Relaxed structures from a DFT study of a vacancy of Mg next to interstitial H in MgO (Fm-3m)

They can include metastable forms, forms that only their symmetry keeps from distorting, and reference structures, such as a clean host or a free molecule. Many lattices were held, and may come from another functional. Learned potentials proposed many of the starting structures, and made any amorphous part.

A supercell with the defect (1 H, 38 Mg and 39 O atoms, charge -1), relaxed in r2SCAN:
78
Lattice="-6.3057 4.2038 -6.3057 4.2038 6.3057 -6.3057 6.3057 -4.2038 -6.3057" pbc="T T T"
Mg 2.155 4.152 -14.718
Mg 6.254 4.152 -14.718
O 4.206 4.322 -14.737
O 2.092 6.311 -14.709
Mg 2.166 2.104 -12.677
Mg 6.242 2.1 -12.677
Mg 4.206 4.14 -12.677
Mg 0.01 0.015 -12.615
O -0.012 2.11 -12.604
O 8.419 2.094 -12.604
Mg 0.006 4.197 -12.611
O 2.103 4.204 -12.616
O 6.306 4.203 -12.615
O -0.019 6.302 -12.583
Mg 2.117 6.296 -12.615
Mg 0.007 8.414 -12.611
O 4.204 2.102 -12.488
O 0.005 0.023 -10.524
Mg 2.116 0.015 -10.511
O 4.2 -0.009 -10.499
Mg 6.29 0.014 -10.511
O 8.411 -0.005 -10.514
O -2.107 2.079 -10.523
Mg 0.012 2.103 -10.515
O 2.093 2.106 -10.499
Mg 4.204 2.102 -10.499
O 6.315 2.098 -10.499
Mg 8.396 2.101 -10.515
Mg -2.104 4.139 -10.472
O -0.003 4.209 -10.514
Mg 2.117 4.19 -10.511
O 4.208 4.213 -10.499
Mg 6.291 4.188 -10.511
Mg 0.065 6.304 -10.472
O 2.125 6.301 -10.524
Mg 4.205 6.294 -10.515
O -0.005 8.404 -10.514
Mg -2.1 8.473 -10.472
O -2.102 6.306 -10.428
H -2.102 6.306 -9.445
O 4.209 -2.092 -8.403
Mg 6.287 -2.096 -8.4
Mg 0.006 0.019 -8.4
O 2.117 0.016 -8.402
Mg 4.195 -0.009 -8.408
O 6.29 0.015 -8.402
Mg -2.108 2.083 -8.4
O 0.01 2.097 -8.403
Mg 2.092 2.111 -8.408
O 4.204 2.102 -8.403
Mg 6.315 2.093 -8.408
O -2.104 4.086 -8.431
O 2.117 4.189 -8.402
Mg 4.213 4.213 -8.408
O 6.29 4.188 -8.402
Mg -4.152 4.256 -8.412
Mg -0.052 4.256 -8.412
O -4.322 6.307 -8.431
O 0.118 6.304 -8.431
Mg 2.121 6.3 -8.401
O 4.198 6.296 -8.403
Mg 4.204 2.102 -6.353
Mg -2.104 4.268 -6.372
Mg 4.194 -2.117 -6.309
O 0.008 0.012 -6.298
Mg 2.095 -0.006 -6.305
O 4.2 0.02 -6.277
O -2.11 2.09 -6.298
Mg -0.015 2.112 -6.309
O 2.121 2.106 -6.277
O -4.204 4.205 -6.31
O -0.001 4.204 -6.31
Mg 2.096 4.212 -6.306
O 4.208 4.184 -6.277
O 2.107 0.003 -4.208
Mg -2.103 2.114 -4.209
O -0.023 2.108 -4.218
Mg 2.037 2.104 -4.166

A supercell with the defect (1 H, 38 Mg and 39 O atoms, charge -1), relaxed in HSE06:
78
Lattice="-6.3057 4.2038 -6.3057 4.2038 6.3057 -6.3057 6.3057 -4.2038 -6.3057" pbc="T T T"
Mg 2.155 4.152 -14.718
Mg 6.254 4.152 -14.718
O 4.206 4.324 -14.736
O 2.092 6.312 -14.709
Mg 2.166 2.104 -12.677
Mg 6.242 2.1 -12.677
Mg 4.206 4.14 -12.677
Mg 0.01 0.015 -12.615
O -0.012 2.11 -12.604
O 8.42 2.094 -12.604
Mg 0.006 4.197 -12.611
O 2.103 4.205 -12.616
O 6.306 4.203 -12.615
O -0.02 6.302 -12.583
Mg 2.117 6.296 -12.616
Mg 0.007 8.413 -12.611
O 4.204 2.102 -12.487
O 0.006 0.023 -10.524
Mg 2.116 0.016 -10.511
O 4.2 -0.01 -10.499
Mg 6.29 0.015 -10.511
O 8.411 -0.005 -10.514
O -2.107 2.079 -10.524
Mg 0.012 2.103 -10.515
O 2.092 2.106 -10.499
Mg 4.204 2.102 -10.499
O 6.315 2.098 -10.499
Mg 8.396 2.101 -10.515
Mg -2.104 4.137 -10.471
O -0.003 4.209 -10.514
Mg 2.118 4.19 -10.511
O 4.208 4.214 -10.499
Mg 6.291 4.188 -10.511
Mg 0.067 6.304 -10.471
O 2.125 6.3 -10.524
Mg 4.205 6.294 -10.515
O -0.005 8.404 -10.514
Mg -2.1 8.474 -10.471
O -2.102 6.306 -10.423
H -2.102 6.306 -9.445
O 4.21 -2.091 -8.403
Mg 6.287 -2.095 -8.4
Mg 0.007 0.019 -8.4
O 2.118 0.016 -8.402
Mg 4.194 -0.01 -8.408
O 6.29 0.016 -8.402
Mg -2.108 2.083 -8.4
O 0.011 2.096 -8.403
Mg 2.092 2.111 -8.408
O 4.204 2.102 -8.404
Mg 6.315 2.093 -8.408
O -2.104 4.084 -8.43
O 2.118 4.188 -8.402
Mg 4.213 4.214 -8.408
O 6.29 4.188 -8.402
Mg -4.152 4.256 -8.412
Mg -0.053 4.256 -8.412
O -4.323 6.308 -8.431
O 0.119 6.304 -8.431
Mg 2.121 6.299 -8.4
O 4.198 6.295 -8.403
Mg 4.204 2.102 -6.356
Mg -2.104 4.268 -6.372
Mg 4.194 -2.117 -6.31
O 0.008 0.012 -6.298
Mg 2.095 -0.005 -6.306
O 4.2 0.02 -6.277
O -2.11 2.09 -6.298
Mg -0.015 2.112 -6.31
O 2.122 2.106 -6.277
O -4.204 4.205 -6.31
O -0.001 4.203 -6.31
Mg 2.096 4.212 -6.306
O 4.208 4.184 -6.277
O 2.107 0.003 -4.208
Mg -2.103 2.114 -4.21
O -0.023 2.108 -4.218
Mg 2.035 2.104 -4.166

A supercell with the defect (1 H, 38 Mg and 39 O atoms, charge -1), relaxed in PBEsol:
78
Lattice="-6.3057 4.2038 -6.3057 4.2038 6.3057 -6.3057 6.3057 -4.2038 -6.3057" pbc="T T T"
Mg 2.154 4.152 -14.718
Mg 6.254 4.152 -14.718
O 4.205 4.316 -14.737
O 2.092 6.31 -14.71
Mg 2.165 2.104 -12.676
Mg 6.242 2.1 -12.676
Mg 4.206 4.141 -12.677
Mg 0.01 0.015 -12.616
O -0.01 2.11 -12.605
O 8.418 2.095 -12.605
Mg 0.007 4.197 -12.612
O 2.102 4.205 -12.615
O 6.307 4.204 -12.615
O -0.02 6.303 -12.583
Mg 2.116 6.296 -12.616
Mg 0.007 8.414 -12.612
O 4.204 2.102 -12.492
O 0.005 0.023 -10.524
Mg 2.115 0.015 -10.512
O 4.2 -0.009 -10.5
Mg 6.291 0.013 -10.512
O 8.411 -0.005 -10.515
O -2.106 2.08 -10.523
Mg 0.011 2.104 -10.515
O 2.092 2.106 -10.5
Mg 4.204 2.102 -10.499
O 6.315 2.098 -10.5
Mg 8.397 2.1 -10.515
Mg -2.103 4.142 -10.472
O -0.003 4.209 -10.515
Mg 2.116 4.191 -10.512
O 4.208 4.213 -10.5
Mg 6.292 4.189 -10.512
Mg 0.062 6.304 -10.472
O 2.124 6.301 -10.523
Mg 4.206 6.295 -10.515
O -0.005 8.405 -10.515
Mg -2.1 8.469 -10.472
O -2.102 6.306 -10.418
H -2.102 6.306 -9.419
O 4.208 -2.092 -8.404
Mg 6.288 -2.096 -8.402
Mg 0.006 0.018 -8.401
O 2.117 0.014 -8.403
Mg 4.195 -0.009 -8.408
O 6.292 0.015 -8.403
Mg -2.108 2.084 -8.402
O 0.01 2.098 -8.404
Mg 2.093 2.111 -8.408
O 4.204 2.102 -8.404
Mg 6.315 2.093 -8.408
O -2.103 4.092 -8.431
O 2.116 4.189 -8.403
Mg 4.213 4.213 -8.408
O 6.291 4.19 -8.403
Mg -4.152 4.256 -8.412
Mg -0.052 4.255 -8.412
O -4.315 6.307 -8.431
O 0.111 6.305 -8.431
Mg 2.12 6.3 -8.402
O 4.2 6.296 -8.404
Mg 4.204 2.102 -6.351
Mg -2.104 4.267 -6.371
Mg 4.194 -2.116 -6.31
O 0.008 0.011 -6.299
Mg 2.095 -0.006 -6.306
O 4.201 0.02 -6.277
O -2.109 2.092 -6.299
Mg -0.014 2.112 -6.31
O 2.122 2.105 -6.277
O -4.205 4.204 -6.309
O 0 4.203 -6.309
Mg 2.095 4.212 -6.306
O 4.207 4.184 -6.277
O 2.107 0.003 -4.209
Mg -2.104 2.113 -4.21
O -0.022 2.107 -4.218
Mg 2.041 2.104 -4.167

A supercell with the defect (1 H, 38 Mg and 39 O atoms, charge -1), relaxed in RPBE:
78
Lattice="-6.3057 4.2038 -6.3057 4.2038 6.3057 -6.3057 6.3057 -4.2038 -6.3057" pbc="T T T"
Mg 2.154 4.152 -14.717
Mg 6.253 4.152 -14.717
O 4.205 4.308 -14.735
O 2.092 6.309 -14.71
Mg 2.165 2.104 -12.677
Mg 6.242 2.101 -12.677
Mg 4.205 4.141 -12.677
Mg 0.009 0.014 -12.615
O -0.009 2.109 -12.605
O 8.417 2.095 -12.605
Mg 0.007 4.197 -12.612
O 2.101 4.206 -12.614
O 6.308 4.205 -12.614
O -0.021 6.303 -12.582
Mg 2.115 6.297 -12.615
Mg 0.007 8.415 -12.612
O 4.204 2.102 -12.503
O 0.004 0.022 -10.523
Mg 2.114 0.014 -10.512
O 4.2 -0.009 -10.502
Mg 6.292 0.013 -10.512
O 8.411 -0.006 -10.515
O -2.106 2.08 -10.522
Mg 0.011 2.105 -10.515
O 2.093 2.106 -10.502
Mg 4.204 2.102 -10.504
O 6.315 2.098 -10.502
Mg 8.397 2.099 -10.515
Mg -2.103 4.144 -10.471
O -0.003 4.21 -10.515
Mg 2.116 4.191 -10.512
O 4.207 4.213 -10.502
Mg 6.293 4.19 -10.512
Mg 0.06 6.305 -10.471
O 2.124 6.302 -10.522
Mg 4.207 6.295 -10.515
O -0.006 8.405 -10.515
Mg -2.101 8.468 -10.471
O -2.102 6.306 -10.412
H -2.102 6.306 -9.423
O 4.207 -2.092 -8.404
Mg 6.29 -2.097 -8.402
Mg 0.005 0.016 -8.401
O 2.117 0.013 -8.403
Mg 4.196 -0.009 -8.409
O 6.293 0.015 -8.403
Mg -2.107 2.086 -8.401
O 0.01 2.099 -8.404
Mg 2.093 2.11 -8.409
O 4.204 2.102 -8.406
Mg 6.315 2.094 -8.409
O -2.103 4.1 -8.429
O 2.115 4.189 -8.403
Mg 4.212 4.213 -8.409
O 6.291 4.191 -8.403
Mg -4.151 4.256 -8.411
Mg -0.052 4.256 -8.411
O -4.307 6.307 -8.429
O 0.104 6.305 -8.429
Mg 2.117 6.301 -8.401
O 4.201 6.296 -8.404
Mg 4.204 2.102 -6.351
Mg -2.104 4.267 -6.371
Mg 4.195 -2.115 -6.31
O 0.007 0.01 -6.299
Mg 2.095 -0.007 -6.306
O 4.201 0.021 -6.276
O -2.109 2.093 -6.299
Mg -0.013 2.111 -6.31
O 2.123 2.105 -6.276
O -4.206 4.203 -6.309
O 0.001 4.202 -6.309
Mg 2.095 4.211 -6.306
O 4.206 4.183 -6.276
O 2.108 0.003 -4.209
Mg -2.104 2.113 -4.209
O -0.022 2.106 -4.217
Mg 2.042 2.103 -4.165
